Relaxed surfaces of Bi2Se3O10 (C2/c)

Miller indices refer to the conventional cell with roughly a = 15.9 Å, b = 7.4 Å, c = 8.0 Å, beta = 112.9°. A slab's termination, or an adsorbate's site, needn't be the most stable one. Unless it was free, the lattice is the bulk crystal's, which may come from another functional.

A (110) slab with H added as an adsorbate (8 Bi, 1 H, 40 O and 12 Se atoms, net moment 1 μB), relaxed in r2SCAN+rVV10 with the first 45 atoms held:
61
Lattice="8.0412 0 0 -3.0838 8.1656 0 0 0 28.2808" pbc="T T F"
O 3.863 2.261 6.311
Se 2.927 0.885 6.717
O 1.356 1.37 6.889
O 6.762 1.513 7.681
Se 3.928 7.971 7.736
O 5.36 5.447 8.091
O -0.136 6.525 8.056
Bi 4.944 2.803 8.195
O 2.401 7.426 8.168
O 3.366 1.071 8.459
O -0.646 3.908 8.601
Se -1.184 5.457 8.748
O 2.846 3.904 8.812
O 4.859 8.048 9.201
Bi 0.751 1.966 9.294
Bi 0.988 7.635 9.905
O 5.169 1.484 10.232
Se 2.961 4.467 10.367
O -1.115 5.882 10.352
O 2.749 6.094 10.494
O 1.898 0.69 10.903
O 4.513 4.266 10.906
O -0.527 2.216 11.17
O 1.841 3.647 11.221
Se 5.975 1.857 11.731
Bi 5.111 6.66 11.738
O 6.187 0.229 12.289
O 0.63 6.372 12.546
Se 1.952 1.211 12.571
O 3.63 0.983 12.806
O -1.756 5.195 12.975
Se -0.078 4.967 13.21
O -1.84 7.971 13.235
O 3.728 5.948 13.491
Se 3.94 4.321 14.05
Bi 1.72 7.684 14.043
O 0.032 2.531 14.56
O 2.401 3.962 14.611
O 5.402 1.912 14.875
O -0.025 5.488 14.878
O 7.166 0.083 15.286
O 2.988 0.295 15.429
Se 6.953 1.711 15.414
O 4.745 4.694 15.549
Bi -2.198 6.708 15.876
Bi 1.106 4.179 16.339
O 2.231 6.082 16.642
Se 2.969 0.86 16.989
O 7.085 2.257 16.965
O 2.894 2.525 16.991
O -0.794 5.638 17.436
O 1.539 0.275 17.551
O 4.647 6.554 17.744
O 4.29 0.48 17.848
Bi 4.867 3.339 18.208
Se 3.014 6.302 18.161
O 3.103 4.669 18.682
Se -1.075 5.98 19.091
O 6.228 4.58 19.633
O 0.582 5.643 19.676
H 0.624 4.702 19.909

A (110) slab with H added as an adsorbate (8 Bi, 1 H, 40 O and 12 Se atoms, net moment 1 μB), relaxed in r2SCAN+rVV10 with the first 45 atoms held:
61
Lattice="8.0412 0 0 -3.0838 8.1656 0 0 0 28.2808" pbc="T T F"
O 3.863 2.261 6.311
Se 2.927 0.885 6.717
O 1.356 1.37 6.889
O 6.762 1.513 7.681
Se 3.928 7.971 7.736
O 5.36 5.447 8.091
O -0.136 6.525 8.056
Bi 4.944 2.803 8.195
O 2.401 7.426 8.168
O 3.366 1.071 8.459
O -0.646 3.908 8.601
Se -1.184 5.457 8.748
O 2.846 3.904 8.812
O 4.859 8.048 9.201
Bi 0.751 1.966 9.294
Bi 0.988 7.635 9.905
O 5.169 1.484 10.232
Se 2.961 4.467 10.367
O -1.115 5.882 10.352
O 2.749 6.094 10.494
O 1.898 0.69 10.903
O 4.513 4.266 10.906
O -0.527 2.216 11.17
O 1.841 3.647 11.221
Se 5.975 1.857 11.731
Bi 5.111 6.66 11.738
O 6.187 0.229 12.289
O 0.63 6.372 12.546
Se 1.952 1.211 12.571
O 3.63 0.983 12.806
O -1.756 5.195 12.975
Se -0.078 4.967 13.21
O -1.84 7.971 13.235
O 3.728 5.948 13.491
Se 3.94 4.321 14.05
Bi 1.72 7.684 14.043
O 0.032 2.531 14.56
O 2.401 3.962 14.611
O 5.402 1.912 14.875
O -0.025 5.488 14.878
O 7.166 0.083 15.286
O 2.988 0.295 15.429
Se 6.953 1.711 15.414
O 4.745 4.694 15.549
Bi -2.198 6.708 15.876
Bi 1.043 4.144 16.38
O 2.295 5.994 16.691
Se 3.029 0.842 17
O 7.12 2.224 16.989
O 2.84 2.488 17.105
O -0.909 5.456 17.3
O 1.726 0.105 17.669
O 4.479 0.528 17.689
O 4.586 6.73 17.758
Bi 5.13 3.178 18.159
Se 3.01 6.408 18.164
O 3.413 4.756 18.904
O 0.884 4.823 18.953
Se -0.62 5.57 19.018
H 2.546 4.448 19.256
O -1.632 4.322 19.564

A (110) slab with H added as an adsorbate (8 Bi, 1 H, 40 O and 12 Se atoms, net moment 1 μB), relaxed in r2SCAN+rVV10 with the first 45 atoms held:
61
Lattice="8.0412 0 0 -3.0838 8.1656 0 0 0 28.2808" pbc="T T F"
O 3.863 2.261 6.311
Se 2.927 0.885 6.717
O 1.356 1.37 6.889
O 6.762 1.513 7.681
Se 3.928 7.971 7.736
O 5.36 5.447 8.091
O -0.136 6.525 8.056
Bi 4.944 2.803 8.195
O 2.401 7.426 8.168
O 3.366 1.071 8.459
O -0.646 3.908 8.601
Se -1.184 5.457 8.748
O 2.846 3.904 8.812
O 4.859 8.048 9.201
Bi 0.751 1.966 9.294
Bi 0.988 7.635 9.905
O 5.169 1.484 10.232
Se 2.961 4.467 10.367
O -1.115 5.882 10.352
O 2.749 6.094 10.494
O 1.898 0.69 10.903
O 4.513 4.266 10.906
O -0.527 2.216 11.17
O 1.841 3.647 11.221
Se 5.975 1.857 11.731
Bi 5.111 6.66 11.738
O 6.187 0.229 12.289
O 0.63 6.372 12.546
Se 1.952 1.211 12.571
O 3.63 0.983 12.806
O -1.756 5.195 12.975
Se -0.078 4.967 13.21
O -1.84 7.971 13.235
O 3.728 5.948 13.491
Se 3.94 4.321 14.05
Bi 1.72 7.684 14.043
O 0.032 2.531 14.56
O 2.401 3.962 14.611
O 5.402 1.912 14.875
O -0.025 5.488 14.878
O 7.166 0.083 15.286
O 2.988 0.295 15.429
Se 6.953 1.711 15.414
O 4.745 4.694 15.549
Bi -2.198 6.708 15.876
Bi 0.734 4.201 16.612
Se 2.986 0.841 17.005
O 7.181 2.231 16.985
O 2.649 2.431 17.136
O 1.984 6.294 17.102
O -1.313 5.057 17.168
H 1.615 7.236 17.201
O 4.493 0.573 17.622
Bi 5.227 3.568 17.635
O 4.498 7.004 17.717
O -1.236 8.041 17.692
Se 3.201 6.356 18.499
O 3.539 4.735 18.596
O 0.736 4.318 19.01
O 6.215 3.642 19.655
Se -0.534 4.673 20.044

A (110) slab (8 Bi, 40 O and 12 Se atoms), relaxed in r2SCAN+rVV10 with the first 45 atoms held:
60
Lattice="8.0412 0 0 -3.0838 8.1656 0 0 0 28.2808" pbc="T T F"
O 3.863 2.261 6.311
Se 2.927 0.885 6.717
O 1.356 1.37 6.889
O 6.762 1.513 7.681
Se 3.928 7.971 7.736
O 5.36 5.447 8.091
O -0.136 6.525 8.056
Bi 4.944 2.803 8.195
O 2.401 7.426 8.168
O 3.366 1.071 8.459
O -0.646 3.908 8.601
Se -1.184 5.457 8.748
O 2.846 3.904 8.812
O 4.859 8.048 9.201
Bi 0.751 1.966 9.294
Bi 0.988 7.635 9.905
O 5.169 1.484 10.232
Se 2.961 4.467 10.367
O -1.115 5.882 10.352
O 2.749 6.094 10.494
O 1.898 0.69 10.903
O 4.513 4.266 10.906
O -0.527 2.216 11.17
O 1.841 3.647 11.221
Se 5.975 1.857 11.731
Bi 5.111 6.66 11.738
O 6.187 0.229 12.289
O 0.63 6.372 12.546
Se 1.952 1.211 12.571
O 3.63 0.983 12.806
O -1.756 5.195 12.975
Se -0.078 4.967 13.21
O -1.84 7.971 13.235
O 3.728 5.948 13.491
Se 3.94 4.321 14.05
Bi 1.72 7.684 14.043
O 0.032 2.531 14.56
O 2.401 3.962 14.611
O 5.402 1.912 14.875
O -0.025 5.488 14.878
O 7.166 0.083 15.286
O 2.988 0.295 15.429
Se 6.953 1.711 15.414
O 4.745 4.694 15.549
Bi -2.198 6.708 15.876
Bi 1.118 4.208 16.48
O 1.988 6.28 16.576
Se 3.061 0.723 17.032
O 7.073 2.275 16.968
O 2.526 2.274 17.179
O -1.487 5.109 17.32
Bi 4.974 3.384 17.593
O 4.435 6.924 17.61
O 4.56 0.726 17.684
O -1.072 7.822 17.724
Se 2.911 6.374 18.046
O 3.171 4.672 18.126
O 0.527 4.825 18.887
Se -1.044 5.302 19.062
O 6.069 3.923 19.472

A (110) slab (8 Bi, 40 O and 12 Se atoms), relaxed in HSE06+D4 with the first 45 atoms held:
60
Lattice="8.0412 0 0 -3.0838 8.1656 0 0 0 28.2808" pbc="T T F"
O 3.863 2.261 6.311
Se 2.927 0.885 6.717
O 1.356 1.37 6.889
O 6.762 1.513 7.681
Se 3.928 7.971 7.736
O 5.36 5.447 8.091
O -0.136 6.525 8.057
Bi 4.944 2.803 8.195
O 2.401 7.426 8.168
O 3.366 1.071 8.459
O -0.646 3.908 8.601
Se -1.184 5.457 8.748
O 2.846 3.904 8.812
O 4.859 8.048 9.201
Bi 0.751 1.966 9.294
Bi 0.988 7.635 9.905
O 5.169 1.484 10.232
Se 2.961 4.467 10.367
O -1.115 5.882 10.352
O 2.749 6.094 10.494
O 1.898 0.69 10.903
O 4.513 4.266 10.906
O -0.527 2.216 11.17
O 1.841 3.647 11.221
Se 5.975 1.857 11.731
Bi 5.111 6.66 11.738
O 6.187 0.229 12.289
O 0.63 6.372 12.546
Se 1.952 1.211 12.571
O 3.63 0.983 12.806
O -1.756 5.195 12.975
Se -0.078 4.967 13.21
O -1.84 7.971 13.235
O 3.728 5.948 13.491
Se 3.94 4.321 14.05
Bi 1.72 7.684 14.043
O 0.032 2.531 14.56
O 2.401 3.962 14.611
O 5.402 1.912 14.875
O -0.025 5.488 14.878
O 7.166 0.083 15.286
O 2.988 0.295 15.429
Se 6.953 1.711 15.414
O 4.745 4.694 15.549
Bi -2.198 6.708 15.876
Bi 1.138 4.214 16.458
O 1.991 6.273 16.566
Se 3.045 0.727 17.019
O 7.061 2.273 16.954
O 2.519 2.268 17.153
O -1.515 5.117 17.322
Bi 4.976 3.385 17.582
O 4.421 6.913 17.584
O 4.523 0.72 17.687
O -1.091 7.837 17.697
Se 2.908 6.364 18.019
O 3.173 4.674 18.089
O 0.503 4.821 18.857
Se -1.056 5.301 19.037
O 6.053 3.939 19.449

A (110) slab with H added as an adsorbate (8 Bi, 1 H, 40 O and 12 Se atoms, net moment 1 μB), relaxed in HSE06+D4 with the first 45 atoms held:
61
Lattice="8.0412 0 0 -3.0838 8.1656 0 0 0 28.2808" pbc="T T F"
O 3.863 2.261 6.311
Se 2.927 0.885 6.717
O 1.356 1.37 6.889
O 6.762 1.513 7.681
Se 3.928 7.971 7.736
O 5.36 5.447 8.091
O -0.136 6.525 8.056
Bi 4.944 2.803 8.195
O 2.401 7.426 8.168
O 3.366 1.071 8.459
O -0.646 3.908 8.601
Se -1.184 5.457 8.748
O 2.846 3.904 8.812
O 4.859 8.048 9.201
Bi 0.751 1.966 9.294
Bi 0.988 7.635 9.905
O 5.169 1.484 10.232
Se 2.961 4.467 10.367
O -1.115 5.882 10.352
O 2.749 6.094 10.494
O 1.898 0.69 10.903
O 4.513 4.266 10.906
O -0.527 2.216 11.17
O 1.841 3.647 11.221
Se 5.975 1.857 11.731
Bi 5.111 6.66 11.738
O 6.187 0.229 12.289
O 0.63 6.372 12.546
Se 1.952 1.211 12.571
O 3.63 0.983 12.806
O -1.756 5.195 12.975
Se -0.078 4.967 13.21
O -1.84 7.971 13.235
O 3.728 5.948 13.491
Se 3.94 4.321 14.05
Bi 1.72 7.684 14.043
O 0.032 2.531 14.56
O 2.401 3.962 14.611
O 5.402 1.912 14.875
O -0.025 5.488 14.878
O 7.166 0.083 15.286
O 2.988 0.295 15.429
Se 6.953 1.711 15.414
O 4.745 4.694 15.549
Bi -2.198 6.708 15.876
Bi 0.723 4.195 16.588
Se 2.982 0.831 16.995
O 7.175 2.238 16.965
O 2.641 2.406 17.13
O -1.314 5.046 17.145
O 2 6.284 17.136
H 1.616 7.216 17.228
O 4.469 0.546 17.619
Bi 5.229 3.584 17.632
O 4.5 6.994 17.688
O -1.238 8.036 17.668
Se 3.218 6.362 18.487
O 3.574 4.756 18.607
O 0.727 4.302 18.988
O 6.22 3.658 19.636
Se -0.516 4.653 20.034
